Relaxed structures: Sr2CaAsPO8

In Sr2CaAsPO8, every Ca atom was replaced by Mg, Zn or Ba. Each began in the structure of Sr2CaAsPO8, and the atoms and the lattice relaxed within its symmetry.

Sr2MgAsPO8 (R3m), unstable to distortion according to a learned potential, relaxed in PBEsol (GPAW):
{"group": "R3m", "cell": {"a": 5.42, "c": 19.254}, "sites": [["As", "3a", 0, 0, 0.3998], ["Mg", "3a", 0, 0, 0.0002], ["O", "3a", 0, 0, 0.3139], ["O", "3a", 0, 0, 0.6805], ["O", "9b", 0.0138, 0.5069, 0.7608], ["O", "9b", 0.0159, 0.5079, 0.2408], ["P", "3a", 0, 0, 0.6011], ["Sr", "3a", 0, 0, 0.1998], ["Sr", "3a", 0, 0, 0.8]]}

Sr2ZnAsPO8 (R3m), unstable to distortion according to a learned potential, relaxed in PBEsol (GPAW):
{"group": "R3m", "cell": {"a": 5.422, "c": 19.174}, "sites": [["As", "3a", 0, 0, 0.3978], ["O", "3a", 0, 0, 0.3123], ["O", "3a", 0, 0, 0.6816], ["O", "9b", 0.0141, 0.5071, 0.7596], ["O", "9b", 0.0162, 0.5081, 0.2409], ["P", "3a", 0, 0, 0.6021], ["Sr", "3a", 0, 0, 0.1992], ["Sr", "3a", 0, 0, 0.8011], ["Zn", "3a", 0, 0, 0.0044]]}

Sr2BaAsPO8 (R3m), relaxed in PBEsol (GPAW):
{"group": "R3m", "cell": {"a": 5.534, "c": 20.334}, "sites": [["As", "3a", 0, 0, 0.4102], ["Ba", "3a", 0, 0, 0.9981], ["O", "3a", 0, 0, 0.3263], ["O", "3a", 0, 0, 0.6672], ["O", "9b", 0.0028, 0.5014, 0.7719], ["O", "9b", 0.0263, 0.5132, 0.2303], ["P", "3a", 0, 0, 0.5903], ["Sr", "3a", 0, 0, 0.2071], ["Sr", "3a", 0, 0, 0.7942]]}
